Relaxed structures from a DFT study of these cases:
- an O vacancy with added S near the interface of amorphous SiO2 on amorphous InGaZnO4 (model 2)
- an O vacancy near the interface of amorphous SiO2 on amorphous InGaZnO4 (model 2)

They can include metastable forms and reference structures, such as a clean host or a free molecule. Learned potentials proposed many of the starting structures, and made any amorphous part.

A periodic cell (Ga20In20O149SSi35Zn20, charge +2), relaxed in r2SCAN:
245
Lattice="11 0 0 0 11 0 0 0 26.7144" pbc="T T T"
In 8.388 5.768 0.081
In 10.986 9.042 0.058
Zn 9.027 1.188 0.244
O 6.992 1.467 0.219
O 3.503 9.037 0.161
Zn 10.74 3.528 0.609
O 7.232 3.971 0.591
O 6.718 6.913 0.748
O 6.796 9.486 0.907
Zn 5.882 0.163 0.968
O 9.741 10.574 1.042
Ga 2.545 10.511 1.118
Zn 2.639 7.56 1.244
O 9.726 7.851 1.309
Zn 2.361 2.54 1.71
O 3.943 6.239 1.684
O 4.226 0.042 1.807
O 9.559 2.426 1.809
O 1.425 9.181 1.827
O 1.038 4.066 2.013
O 9.098 5.348 2.095
O 1.631 0.843 2.203
Zn 10.699 6.584 2.349
In 8.456 9.234 2.287
Zn 10.562 0.736 2.474
In 7.901 3.442 2.605
In 5.717 6.646 2.578
O 1.485 6.846 2.929
O 3.51 3.304 2.989
In 2.825 5.236 3.176
O 6.613 2.021 3.414
O 7.462 7.645 3.458
Ga 4.575 10.256 3.472
O 6.76 5.076 3.643
O 8.97 10.844 3.555
Ga 1.615 8.598 3.653
O 3.523 8.763 3.716
In 0.057 3.61 3.781
Ga 8.495 5.997 3.834
O 6.387 10.194 3.76
Zn 4.812 2.393 4.026
O 0.136 1.624 4.24
Zn 1.924 0.862 4.321
O 9.15 4.068 4.407
O 4.432 6.248 4.407
O 10.069 6.751 4.426
O 3.876 0.614 4.518
Ga 7.337 0.681 4.476
O 0.886 10.023 4.638
O 1.534 4.657 5.058
Zn 6.901 8.663 5.127
Zn 10.068 0.023 5.182
Ga 5.733 5.146 5.323
Ga 3.717 7.707 5.444
O 1.788 7.787 5.54
O 4.575 3.638 5.611
O 8.663 1.315 5.686
O 5.044 9.004 5.952
Ga 2.759 3.639 6.109
In 0.235 6.339 6.129
O 6.642 6.737 6.125
O 8.369 9.556 6.061
O 6.213 0.96 6.233
O 2.298 1.831 6.209
In 9.034 3.273 6.416
O 7.044 4.231 6.399
In 4.351 0.03 6.521
Ga 1.097 9.473 6.479
O 10.985 10.985 6.928
O 3.968 6.674 7.024
O 9.542 5.326 7.12
Zn 6.127 2.712 7.248
Zn 7.876 0.41 7.34
Ga 7.729 5.806 7.327
O 2.697 9.9 7.26
Ga 0.876 1.515 7.401
O 10.863 3.037 7.437
Zn 5.555 7.74 7.498
O 10.873 8.329 7.452
Ga 9.049 8.836 7.583
O 2.795 4.111 7.877
O 7.998 2.3 8.131
O 1.063 6.099 8.182
Ga 2.96 5.957 8.359
O 8.187 7.412 8.363
O 4.42 0.649 8.571
Zn 0.012 4.512 8.711
O 8.369 10.133 8.771
Zn 3.356 2.519 8.852
O 5.378 3.086 8.987
O 5.411 8.784 9.023
O 1.683 1.465 9.059
O 7.173 5.251 9.065
Ga 0.655 7.825 9.24
In 3.521 9.73 9.181
O 2.567 7.761 9.547
Ga 8.589 2.708 9.82
O 4.138 5.751 9.814
Ga 8.7 6.176 9.826
Ga 5.641 4.668 9.93
O 0.498 9.591 10.028
Zn 9.816 10.574 10.034
O 9.963 1.514 10.112
O 9.475 4.389 10.157
O 10.317 7.072 10.238
In 7.005 8.931 10.313
In 5.265 1.34 10.444
Ga 0.688 2.007 10.493
O 3.691 2.674 10.823
O 1.035 3.834 10.794
O 7.335 2.154 11.089
Ga 3.681 7.097 11.13
O 3.483 10.63 11.053
O 7.87 7.118 11.192
O 6.081 10.621 11.304
O 8.712 9.739 11.517
Ga 2.727 3.951 11.642
In 1.557 10.133 11.742
O 5.896 4.749 11.756
O 5.3 7.881 11.832
Zn 10.576 4.682 11.916
O 0.899 1.122 12.073
O 2.961 5.714 12.241
In 9.64 7.955 12.264
O 2.709 8.294 12.281
In 7.606 0.388 12.456
Zn 6.926 3.398 12.674
In 4.396 9.663 12.749
O 10.789 6.318 12.84
In 6.668 6.424 12.79
Zn 1.457 7.095 13.201
O 0.302 9.067 13.303
O 2.586 3.433 13.404
O 6.175 1.842 13.466
O 8.068 4.749 13.541
O 10.333 3.483 13.592
O 8.973 0.74 13.848
O 8.15 7.584 13.845
O 2.43 10.513 13.789
In 0.939 2.113 13.872
O 5.638 10.476 14.17
In 3.43 5.104 14.272
O 5.227 6.287 14.406
Si 1.128 9.881 14.484
Si 9.176 4.114 14.576
Si 5.62 0.995 14.746
O 0.157 0.1 14.979
O 2.163 6.542 15.132
Si 9.515 10.997 15.143
O 4.146 1.508 15.192
O 8.968 9.502 15.33
O 8.318 3.048 15.448
Si 8.16 8.117 15.374
O 1.645 2.506 15.706
O 9.877 5.042 15.737
Si 5.271 7.271 15.729
O 4.005 8.288 15.71
O 6.596 8.151 15.827
O 1.413 8.956 15.768
O 6.594 1.18 16.041
Si 3.174 2.408 16.095
O 3.918 3.967 16.108
Si 2.491 7.814 16.106
O 9.181 0.79 16.5
Si 7.987 1.873 16.503
O 8.873 7.247 16.521
O 5.034 6.236 16.956
Si 9.439 5.851 17.073
Si 4.674 4.726 17.389
O 3.172 1.939 17.627
O 2.436 7.622 17.716
O 5.988 3.941 17.801
O 7.987 2.426 18.02
O 8.336 5.066 17.959
O 10.627 6.209 18.15
O 0.773 0.725 18.341
Si 7.437 3.848 18.525
O 3.651 4.728 18.614
Si 2.003 1.765 18.72
O 1.329 3.158 19.189
Si 2.8 8.008 19.237
O 9.897 9.703 19.212
O 3.258 9.527 19.517
Si 10.892 10.985 19.501
Si 10.673 6.406 19.759
O 2.882 1.15 19.941
O 3.872 6.988 19.855
O 7.345 3.892 20.131
Si 3.777 5.384 20.092
O 9.987 1.07 20.312
O 9.47 7.346 20.333
O 10.887 4.959 20.469
Si 9.223 8.957 20.54
O 1.047 10.44 20.529
Si 2.646 10.674 20.522
Si 1.164 3.936 20.596
S 1.217 7.623 20.62
O 5.134 5.058 20.83
O 2.481 4.851 20.893
O 7.644 9.078 20.919
Si 6.474 4.394 21.404
Si 9.433 0.535 21.751
O 1.03 2.826 21.763
O 9.832 9.909 21.767
O 7.811 0.535 21.855
O 3.193 10.631 22.01
Si 7.222 10.036 22.194
O 5.964 3.152 22.301
O 7.286 5.477 22.26
O 5.63 9.923 22.306
O 10.091 1.444 22.905
Si 4.402 10.638 23.065
Si 0.485 2.235 23.163
O 9.584 4.988 23.393
O 8.799 7.405 23.357
O 4.919 1.085 23.544
Si 8.224 5.883 23.515
Si 5.357 2.624 23.681
O 7.835 9.738 23.676
O 1.41 1.218 24.045
O 3.995 3.385 24.209
O 0.44 3.465 24.193
O 0.916 5.993 24.288
Si 8.853 8.674 24.366
O 3.848 9.874 24.364
Si 10.749 4.879 24.482
O 6.499 2.851 24.819
O 3.199 7.325 24.83
O 10.288 9.195 24.839
O 7.53 5.65 24.927
Si 2.026 6.36 25.407
Si 3.981 8.64 25.382
O 5.567 8.327 25.466
Si 1.211 1.27 25.665
Si 3.471 3.53 25.732
O 8.152 8.199 25.781
O 2.723 4.946 25.935
O 10.21 4.89 26.037
O 10.792 1.838 26.209
O 2.392 2.355 26.27
O 1.519 10.812 26.293
Si 6.367 2.923 26.43
Si 6.736 8.255 26.546
O 1.272 7.146 26.609
O 4.756 3.186 26.71

A periodic cell (Ga20In20O149SSi35Zn20), relaxed in r2SCAN:
245
Lattice="11 0 0 0 11 0 0 0 26.7144" pbc="T T T"
O 6.957 1.492 0.081
In 8.344 5.821 0.072
In 10.977 9.091 0.107
Zn 9.007 1.211 0.225
O 3.513 9.099 0.181
O 7.242 3.978 0.499
Zn 10.69 3.587 0.621
O 6.664 6.944 0.757
O 6.773 9.533 0.913
Zn 5.885 0.237 0.967
O 9.716 10.605 1.003
Ga 2.54 10.57 1.13
Zn 2.645 7.597 1.25
O 9.723 7.878 1.342
Zn 2.333 2.599 1.721
O 3.934 6.273 1.702
O 4.231 0.096 1.806
O 9.513 2.452 1.785
O 1.436 9.224 1.833
O 0.993 4.115 2.023
O 9.043 5.37 2.084
O 1.617 0.897 2.173
In 8.457 9.277 2.288
Zn 10.676 6.598 2.378
Zn 10.543 0.773 2.455
In 7.866 3.471 2.576
In 5.692 6.693 2.615
O 1.468 6.867 2.944
O 3.526 3.361 2.954
In 2.816 5.273 3.199
O 6.589 2.015 3.35
O 7.449 7.663 3.469
Ga 4.567 10.284 3.463
O 6.729 5.085 3.639
O 8.928 10.853 3.557
Ga 1.629 8.617 3.651
O 3.538 8.775 3.714
In 0.039 3.635 3.802
Ga 8.469 6.005 3.841
O 6.366 10.205 3.768
Zn 4.797 2.41 4.005
Zn 1.909 0.857 4.275
O 0.145 1.663 4.255
Ga 7.347 0.698 4.445
O 9.121 4.089 4.401
O 4.422 6.271 4.43
O 10.051 6.744 4.439
O 3.857 0.64 4.497
O 0.919 10.036 4.634
O 1.532 4.654 5.082
Zn 6.881 8.701 5.13
Zn 10.082 0.109 5.16
Ga 5.718 5.144 5.333
Ga 3.712 7.728 5.471
O 1.788 7.789 5.548
O 4.553 3.65 5.587
O 8.628 1.36 5.662
O 5.031 9.016 5.982
Ga 2.756 3.622 6.134
In 0.243 6.34 6.127
O 6.65 6.732 6.122
O 8.31 9.578 6.117
O 6.176 0.963 6.228
O 2.351 1.803 6.271
In 9.032 3.257 6.42
O 7.032 4.223 6.405
In 4.299 0.075 6.514
Ga 1.086 9.487 6.475
O 10.975 10.972 6.942
O 3.974 6.675 7.041
O 9.55 5.308 7.129
Zn 7.868 0.387 7.3
Zn 6.157 2.679 7.264
Ga 7.734 5.795 7.318
O 2.692 9.877 7.272
Ga 0.886 1.485 7.412
O 10.891 3.024 7.415
Zn 5.577 7.736 7.494
O 10.874 8.316 7.453
Ga 9.055 8.838 7.59
O 2.811 4.101 7.899
O 8.039 2.268 8.138
O 1.071 6.083 8.176
Ga 2.974 5.939 8.37
O 8.215 7.395 8.364
O 4.442 0.581 8.593
Zn 0.006 4.494 8.682
O 8.378 10.117 8.803
Zn 3.355 2.488 8.866
O 5.401 3.029 8.998
O 1.683 1.418 9.073
O 7.19 5.236 9.055
O 5.434 8.694 9.075
Ga 0.671 7.79 9.23
In 3.563 9.675 9.172
O 2.581 7.719 9.566
Ga 8.595 2.665 9.826
O 4.157 5.712 9.823
Ga 8.728 6.141 9.804
Ga 5.658 4.615 9.896
O 9.974 1.487 10.135
O 0.492 9.529 10.067
Zn 9.837 10.557 10.051
O 9.492 4.351 10.159
O 10.355 7.01 10.238
In 7.067 8.922 10.297
In 5.279 1.29 10.44
Ga 0.702 1.969 10.5
O 1.056 3.783 10.838
O 3.69 2.591 10.851
O 7.36 2.084 11.117
O 3.524 10.538 11.066
Ga 3.716 7.037 11.152
O 7.921 7.101 11.172
O 6.111 10.57 11.333
O 8.756 9.702 11.546
Ga 2.753 3.876 11.666
O 5.943 4.687 11.711
In 1.598 10.074 11.744
Zn 10.593 4.639 11.926
O 5.33 7.795 11.885
O 0.885 1.046 12.065
In 9.718 7.91 12.239
O 3.007 5.641 12.265
O 2.734 8.229 12.309
In 7.626 0.339 12.493
Zn 6.906 3.332 12.67
In 6.76 6.343 12.732
In 4.434 9.572 12.775
O 10.836 6.262 12.863
Zn 1.503 7.021 13.247
O 2.614 3.358 13.436
O 0.362 8.993 13.363
O 6.149 1.804 13.513
O 8.129 4.663 13.478
O 10.371 3.397 13.603
O 8.263 7.51 13.836
O 2.439 10.545 13.763
O 9.024 0.629 13.876
In 0.982 2.024 13.855
O 5.633 10.435 14.198
In 3.499 5.014 14.272
O 5.438 5.968 14.365
Si 9.172 3.989 14.549
Si 1.199 9.838 14.505
Si 5.595 0.944 14.783
O 0.187 10.983 15.078
O 2.293 6.481 15.185
O 4.256 8.113 15.238
Si 9.547 10.924 15.201
O 4.138 1.455 15.304
O 8.251 2.906 15.335
Si 8.292 8.003 15.376
O 8.988 9.44 15.412
Si 5.44 7.047 15.603
O 1.588 2.343 15.729
O 1.701 8.944 15.746
O 9.784 4.85 15.803
O 6.739 7.925 15.847
Si 2.821 7.818 15.977
O 6.579 1.081 16.077
Si 3.101 2.324 16.169
O 3.756 3.913 16.171
O 9.178 0.76 16.532
Si 7.96 1.815 16.485
O 9.069 7.164 16.513
O 5.091 6.072 16.848
Si 9.167 5.659 17.069
Si 4.51 4.69 17.431
O 7.725 5.059 17.517
O 3.317 7.874 17.523
O 3.071 1.926 17.727
O 7.899 2.471 17.964
O 5.625 3.704 18.003
Si 7.182 3.833 18.435
O 0.656 0.788 18.467
O 9.95 5.63 18.482
S 0.729 7.817 18.49
O 3.487 5.016 18.612
Si 1.91 1.795 18.838
Si 2.728 8.104 19.016
O 1.309 3.233 19.283
O 9.697 9.835 19.385
O 3.166 9.57 19.54
Si 10.802 0.024 19.632
Si 10.649 6.462 19.686
O 7.303 4.032 20.037
O 2.743 1.155 20.076
Si 3.702 5.528 20.146
O 3.256 7.077 20.14
O 9.979 1.149 20.48
O 0.325 5.325 20.62
O 5.226 5.459 20.624
O 9.703 7.445 20.59
O 0.947 10.361 20.593
Si 2.533 10.639 20.588
Si 1.292 4.015 20.705
Si 9.246 9.002 20.742
O 2.764 4.6 21.066
O 7.659 9.044 21.11
Si 6.433 4.612 21.291
O 0.922 2.916 21.824
Si 9.391 0.61 21.899
O 7.764 0.568 21.957
O 9.811 9.996 21.958
O 3.119 10.543 22.064
O 5.778 3.428 22.185
O 7.327 5.582 22.197
Si 7.195 10.063 22.316
O 5.601 9.962 22.371
O 10.009 1.559 23.047
Si 4.359 10.721 23.061
Si 0.43 2.331 23.236
O 4.831 1.239 23.311
O 9.588 5.06 23.395
O 8.784 7.477 23.395
Si 8.22 5.948 23.502
Si 5.26 2.768 23.556
O 7.784 9.791 23.811
O 1.383 1.296 24.059
O 3.911 3.478 24.164
O 0.448 3.566 24.259
O 0.903 6.096 24.284
Si 8.84 8.718 24.437
Si 10.742 4.981 24.503
O 3.907 10.063 24.459
O 6.428 2.913 24.688
O 3.168 7.474 24.789
O 7.498 5.678 24.891
O 10.274 9.231 24.888
Si 2.028 6.473 25.387
Si 3.982 8.751 25.396
O 5.557 8.371 25.463
Si 1.207 1.339 25.686
Si 3.445 3.621 25.706
O 8.139 8.185 25.833
O 2.742 5.063 25.904
O 10.192 4.99 26.051
O 10.782 1.899 26.214
O 2.371 2.456 26.263
Si 6.355 2.965 26.316
O 1.539 10.88 26.287
O 4.757 3.26 26.632
O 1.279 7.226 26.604
Si 6.703 8.293 26.571

A periodic cell (Ga20In20O149SSi35Zn20), relaxed in HSE06:
245
Lattice="11 0 0 0 11 0 0 0 26.7144" pbc="T T T"
In 10.987 9.028 0.047
In 8.366 5.693 0.067
O 3.51 9.042 0.112
Zn 9.019 1.142 0.209
O 6.96 1.414 0.17
Zn 10.722 3.493 0.618
O 7.217 3.918 0.581
O 6.742 6.876 0.736
Zn 5.875 0.098 0.944
O 6.814 9.438 0.901
O 9.751 10.542 0.975
Ga 2.536 10.515 1.095
Zn 2.669 7.558 1.219
O 9.767 7.84 1.315
Zn 2.346 2.565 1.733
O 3.985 6.264 1.711
O 4.224 0.005 1.793
O 9.505 2.388 1.751
O 1.452 9.166 1.802
O 0.993 4.063 2.026
O 1.636 0.851 2.146
O 9.075 5.329 2.071
Zn 10.727 6.547 2.327
In 8.512 9.232 2.254
Zn 10.564 0.743 2.425
In 7.916 3.426 2.611
In 5.752 6.657 2.588
O 1.507 6.833 2.94
O 3.515 3.348 2.982
In 2.872 5.272 3.204
O 6.609 2.031 3.403
O 7.477 7.65 3.449
Ga 4.553 10.274 3.482
O 8.93 10.814 3.53
Ga 1.634 8.593 3.632
O 6.773 5.084 3.652
O 3.526 8.771 3.731
In 0.098 3.629 3.834
Ga 8.506 5.994 3.807
O 6.351 10.204 3.772
Zn 4.809 2.414 4.034
O 0.16 1.65 4.22
Zn 1.912 0.827 4.261
Ga 7.364 0.668 4.42
O 9.166 4.059 4.383
O 4.452 6.279 4.423
O 10.082 6.716 4.411
O 3.856 0.637 4.509
O 0.918 10.014 4.613
Zn 10.088 0.116 5.139
O 1.55 4.665 5.086
Zn 6.882 8.692 5.115
Ga 5.744 5.162 5.332
Ga 3.714 7.732 5.46
O 1.783 7.795 5.546
O 8.617 1.345 5.645
O 4.568 3.682 5.595
O 5.025 9.027 5.972
Ga 2.774 3.647 6.142
In 0.247 6.366 6.113
O 6.637 6.736 6.145
O 8.301 9.574 6.111
O 6.16 0.979 6.265
O 2.349 1.841 6.278
In 9.011 3.249 6.39
O 7.049 4.235 6.411
In 4.306 0.082 6.528
Ga 1.094 9.502 6.464
O 0.002 10.998 6.912
O 3.945 6.71 7.045
O 9.546 5.324 7.09
Zn 7.848 0.394 7.287
Zn 6.152 2.706 7.284
Ga 7.734 5.804 7.33
O 2.693 9.902 7.273
Ga 0.883 1.519 7.406
O 10.857 3.036 7.381
Zn 5.547 7.761 7.497
O 10.867 8.351 7.45
Ga 9.044 8.848 7.584
O 2.807 4.146 7.898
O 8.044 2.288 8.133
O 1.043 6.119 8.177
Ga 2.946 5.978 8.374
O 8.212 7.403 8.351
O 4.396 0.64 8.603
Zn 10.916 4.551 8.601
O 8.364 10.128 8.79
Zn 3.313 2.54 8.89
O 5.395 3.095 9.015
O 1.631 1.492 9.089
O 7.164 5.28 9.074
O 5.413 8.765 9.057
Ga 0.634 7.837 9.239
In 3.537 9.724 9.18
O 2.543 7.765 9.564
Ga 8.593 2.718 9.812
O 4.135 5.776 9.828
Ga 8.68 6.207 9.834
Ga 5.63 4.681 9.928
Zn 9.812 10.59 10.033
O 9.478 4.411 10.131
O 0.475 9.588 10.059
O 9.943 1.526 10.192
O 10.296 7.096 10.249
In 7.016 8.986 10.3
In 5.277 1.38 10.408
Ga 0.673 2.01 10.54
O 3.697 2.665 10.868
O 1.037 3.804 10.91
O 7.346 2.183 11.101
O 3.453 10.575 11.063
Ga 3.652 7.093 11.154
O 7.841 7.157 11.193
O 6.079 10.665 11.288
O 8.698 9.755 11.532
Ga 2.737 3.917 11.704
O 5.911 4.779 11.756
In 1.541 10.117 11.757
Zn 10.578 4.704 11.917
O 5.257 7.886 11.874
O 0.899 1.107 12.113
O 2.968 5.694 12.267
In 9.614 7.965 12.264
O 2.672 8.274 12.304
In 7.613 0.425 12.425
Zn 6.906 3.414 12.681
In 4.366 9.662 12.745
In 6.637 6.453 12.788
O 10.743 6.334 12.854
Zn 1.413 7.1 13.23
O 0.279 9.067 13.32
O 6.195 1.834 13.478
O 2.588 3.449 13.476
O 10.308 3.467 13.606
O 8.042 4.739 13.593
O 2.41 10.495 13.806
O 8.916 0.671 13.888
In 0.93 2.132 13.884
O 8.114 7.592 13.852
O 5.576 10.477 14.171
In 3.415 5.138 14.297
O 5.215 6.297 14.43
Si 1.107 9.876 14.498
Si 9.161 4.092 14.597
Si 5.608 0.99 14.738
O 0.128 0.083 14.997
O 4.15 1.547 15.175
O 2.145 6.553 15.153
Si 9.493 10.951 15.172
Si 8.137 8.088 15.391
O 8.983 9.448 15.384
O 8.328 3.011 15.474
O 1.63 2.465 15.723
O 3.986 8.282 15.745
O 9.88 5.005 15.754
Si 5.253 7.274 15.754
O 6.576 8.156 15.848
O 1.399 8.956 15.782
O 6.575 1.154 16.041
Si 3.164 2.416 16.086
O 3.883 3.984 16.124
Si 2.471 7.816 16.138
O 9.148 0.742 16.526
Si 7.967 1.835 16.512
O 8.814 7.176 16.521
O 5.021 6.233 16.971
Si 9.444 5.816 17.087
Si 4.675 4.72 17.394
O 3.196 1.933 17.611
O 6.011 3.94 17.728
O 2.405 7.61 17.734
O 7.951 2.381 18.03
O 8.367 5.009 17.982
O 10.633 6.205 18.133
O 0.813 0.713 18.348
Si 7.424 3.819 18.511
Si 2.046 1.748 18.72
O 3.707 4.69 18.654
O 1.367 3.136 19.185
O 9.956 9.698 19.201
Si 2.738 7.979 19.277
O 3.213 9.505 19.527
Si 10.923 10.994 19.514
Si 10.702 6.417 19.749
O 3.877 6.984 19.823
O 2.96 1.133 19.909
O 7.276 3.873 20.106
Si 3.777 5.399 20.113
O 9.958 1.065 20.272
O 9.439 7.314 20.284
O 10.891 4.937 20.419
Si 9.269 8.93 20.506
Si 2.658 10.679 20.521
Si 1.171 3.935 20.577
S 1.167 7.646 20.61
O 1.058 10.566 20.598
O 2.491 4.827 20.894
O 5.116 5.094 20.898
O 7.684 9.076 20.874
Si 6.452 4.383 21.403
Si 9.438 0.523 21.716
O 1.026 2.824 21.744
O 9.841 9.903 21.739
O 7.821 0.521 21.839
O 3.246 10.638 21.993
Si 7.266 10.009 22.161
O 5.958 3.127 22.285
O 7.306 5.433 22.251
O 5.674 9.891 22.275
O 10.094 1.435 22.867
Si 4.453 10.608 23.037
Si 0.484 2.224 23.136
O 8.785 7.378 23.336
O 9.595 4.978 23.391
O 4.973 1.046 23.538
Si 8.232 5.858 23.504
O 7.873 9.715 23.645
Si 5.37 2.592 23.667
O 1.405 1.21 24.018
O 4 3.337 24.183
O 0.432 3.446 24.171
O 0.928 5.961 24.287
Si 8.87 8.641 24.348
O 3.9 9.831 24.32
Si 10.755 4.858 24.48
O 6.504 2.842 24.802
O 3.213 7.305 24.797
O 10.31 9.123 24.819
O 7.535 5.626 24.911
Si 2.048 6.341 25.387
Si 3.999 8.613 25.358
O 5.578 8.279 25.468
Si 1.212 1.265 25.64
Si 3.476 3.501 25.702
O 8.158 8.18 25.758
O 2.766 4.934 25.898
O 10.206 4.864 26.026
O 10.796 1.826 26.178
O 2.384 2.356 26.234
O 1.534 10.808 26.253
Si 6.359 2.877 26.414
Si 6.755 8.215 26.538
O 1.306 7.119 26.59
O 4.753 3.15 26.678

A periodic cell (Ga20In20O149SSi35Zn20, charge +1, net moment 1 μB), relaxed in HSE06:
245
Lattice="11 0 0 0 11 0 0 0 26.7144" pbc="T T T"
In 10.985 9.032 0.044
In 8.368 5.716 0.084
O 3.504 9.055 0.104
Zn 9.021 1.146 0.219
O 6.961 1.419 0.184
Zn 10.717 3.506 0.625
O 7.228 3.927 0.566
O 6.729 6.891 0.721
O 6.813 9.453 0.907
Zn 5.883 0.119 0.995
O 9.754 10.54 0.969
Ga 2.53 10.524 1.102
Zn 2.665 7.572 1.23
O 9.75 7.826 1.287
O 9.504 2.391 1.747
O 3.98 6.276 1.71
O 4.215 0.007 1.802
Zn 2.338 2.571 1.759
O 1.445 9.173 1.801
O 0.987 4.069 2.032
O 1.626 0.857 2.145
O 9.069 5.328 2.075
Zn 10.715 6.556 2.337
In 8.513 9.227 2.253
Zn 10.558 0.745 2.434
In 7.912 3.428 2.611
In 5.748 6.66 2.588
O 1.499 6.84 2.936
O 3.521 3.362 2.982
In 2.868 5.282 3.209
O 6.602 2.026 3.388
O 7.474 7.65 3.445
Ga 4.543 10.274 3.492
O 8.928 10.813 3.523
Ga 1.627 8.598 3.637
O 6.766 5.085 3.651
O 3.518 8.771 3.733
In 0.093 3.634 3.844
Ga 8.499 5.991 3.816
O 6.344 10.206 3.768
Zn 4.807 2.417 4.038
O 0.153 1.654 4.224
Zn 1.904 0.831 4.276
Ga 7.358 0.669 4.414
O 9.158 4.062 4.385
O 4.448 6.282 4.425
O 10.077 6.718 4.408
O 3.849 0.642 4.512
O 0.91 10.018 4.616
Zn 10.08 0.114 5.143
O 1.547 4.67 5.09
Zn 6.876 8.693 5.114
Ga 5.738 5.164 5.335
Ga 3.708 7.733 5.464
O 1.777 7.796 5.546
O 8.609 1.346 5.639
O 4.565 3.682 5.601
O 5.021 9.028 5.973
Ga 2.771 3.647 6.145
In 0.243 6.37 6.113
O 6.636 6.739 6.146
O 8.296 9.576 6.109
O 6.152 0.981 6.263
O 2.341 1.841 6.281
In 9.001 3.249 6.39
O 7.043 4.238 6.416
In 4.3 0.083 6.529
Ga 1.088 9.503 6.466
O 10.993 10.997 6.918
O 3.941 6.709 7.049
O 9.541 5.329 7.093
Zn 7.839 0.394 7.281
Zn 6.143 2.708 7.283
Ga 7.728 5.805 7.334
O 2.688 9.9 7.272
Ga 0.874 1.519 7.408
O 10.846 3.034 7.383
Zn 5.543 7.762 7.498
O 10.862 8.347 7.451
Ga 9.041 8.846 7.579
O 2.802 4.14 7.903
O 8.038 2.284 8.133
O 1.041 6.118 8.18
Ga 2.945 5.971 8.375
O 8.208 7.408 8.361
O 4.391 0.633 8.605
Zn 10.906 4.553 8.59
O 8.362 10.129 8.787
Zn 3.308 2.533 8.893
O 5.394 3.088 9.022
O 1.623 1.491 9.092
O 7.162 5.279 9.082
O 5.408 8.752 9.069
Ga 0.633 7.83 9.237
In 3.533 9.717 9.176
O 2.544 7.759 9.57
Ga 8.59 2.715 9.809
O 4.128 5.763 9.837
Ga 8.679 6.204 9.836
Ga 5.628 4.674 9.932
Zn 9.822 10.587 10.016
O 9.476 4.407 10.134
O 0.48 9.582 10.053
O 9.933 1.521 10.205
O 10.298 7.091 10.258
In 7.033 8.99 10.278
In 5.274 1.367 10.406
Ga 0.665 2.005 10.544
O 3.695 2.652 10.873
O 1.032 3.792 10.932
O 7.345 2.178 11.106
Ga 3.649 7.089 11.149
O 3.455 10.569 11.063
O 7.841 7.159 11.198
O 6.082 10.654 11.296
O 8.707 9.755 11.526
Ga 2.734 3.902 11.706
O 5.906 4.77 11.767
In 1.543 10.112 11.751
Zn 10.567 4.695 11.914
O 5.246 7.866 11.893
O 0.893 1.096 12.117
O 2.952 5.687 12.268
In 9.612 7.961 12.259
O 2.667 8.27 12.308
In 7.634 0.426 12.405
Zn 6.897 3.402 12.686
In 4.382 9.66 12.729
In 6.636 6.448 12.781
O 10.724 6.318 12.87
Zn 1.408 7.071 13.177
O 0.262 9.064 13.312
O 6.199 1.817 13.49
O 2.608 3.429 13.487
O 10.316 3.438 13.618
O 8.042 4.712 13.617
O 2.393 10.498 13.812
O 8.865 0.636 13.936
In 0.949 2.113 13.887
O 8.106 7.581 13.865
O 5.559 10.456 14.194
In 3.427 5.126 14.279
O 5.226 6.274 14.451
Si 1.087 9.87 14.485
Si 9.17 4.063 14.602
Si 5.615 0.97 14.745
O 0.111 0.07 15.011
O 2.147 6.527 15.148
O 4.161 1.533 15.203
Si 9.481 10.923 15.2
Si 8.128 8.068 15.401
O 9.002 9.409 15.433
O 8.356 2.998 15.519
O 1.636 2.446 15.742
O 3.982 8.288 15.725
O 9.903 4.987 15.757
Si 5.246 7.274 15.75
O 1.381 8.941 15.773
O 6.569 8.15 15.872
O 6.576 1.139 16.057
Si 3.173 2.406 16.096
O 3.884 3.979 16.139
Si 2.468 7.811 16.083
Si 7.969 1.809 16.53
O 8.774 7.133 16.542
O 9.143 0.709 16.564
O 4.967 6.262 16.994
Si 9.456 5.794 17.074
Si 4.705 4.72 17.373
O 3.196 1.936 17.637
O 6.088 4.001 17.645
O 2.411 7.617 17.707
O 7.939 2.353 18.058
O 8.471 4.97 18.058
O 10.658 6.245 18.12
O 0.787 0.723 18.305
Si 7.445 3.809 18.507
Si 2.005 1.762 18.695
O 3.798 4.633 18.687
O 1.348 3.16 19.179
Si 2.888 8.009 19.172
O 9.874 9.711 19.158
Si 10.919 10.946 19.44
O 3.354 9.512 19.46
Si 10.666 6.393 19.719
O 3.9 6.965 19.818
O 2.832 1.121 19.939
O 7.213 3.886 20.092
Si 3.814 5.371 20.117
O 10.098 1.051 20.298
O 9.55 7.387 20.322
O 10.889 4.969 20.439
O 1.092 10.25 20.371
Si 9.23 8.984 20.502
Si 2.672 10.622 20.463
Si 1.165 3.942 20.577
S 1.303 7.581 20.63
O 2.435 4.937 20.839
O 7.664 9.085 20.886
O 5.084 5.102 21.001
Si 6.452 4.378 21.431
Si 9.486 0.535 21.719
O 9.88 9.91 21.713
O 7.867 0.536 21.784
O 1.052 2.859 21.755
O 3.201 10.556 21.951
O 7.334 5.429 22.24
O 5.665 9.96 22.25
Si 7.257 10.055 22.163
O 5.969 3.113 22.296
O 10.12 1.456 22.865
Si 4.409 10.617 23.017
Si 0.504 2.255 23.158
O 8.747 7.416 23.313
O 9.623 5.033 23.38
O 4.869 1.078 23.488
Si 8.24 5.881 23.507
O 7.885 9.766 23.628
Si 5.342 2.6 23.675
O 1.424 1.235 24.02
O 3.996 3.38 24.19
O 0.436 3.481 24.171
O 0.947 5.986 24.276
Si 8.859 8.666 24.345
O 3.877 9.826 24.292
Si 10.764 4.895 24.49
O 6.487 2.803 24.802
O 3.226 7.312 24.787
O 10.308 9.128 24.801
O 7.552 5.634 24.91
Si 2.059 6.361 25.392
Si 3.997 8.627 25.357
O 5.58 8.318 25.455
Si 1.22 1.28 25.652
Si 3.477 3.524 25.719
O 8.143 8.212 25.744
O 2.761 4.953 25.911
O 10.213 4.892 26.028
O 10.796 1.843 26.163
O 2.388 2.373 26.235
O 1.539 10.82 26.248
Si 6.361 2.877 26.42
Si 6.746 8.239 26.539
O 1.309 7.147 26.58
O 4.758 3.168 26.681
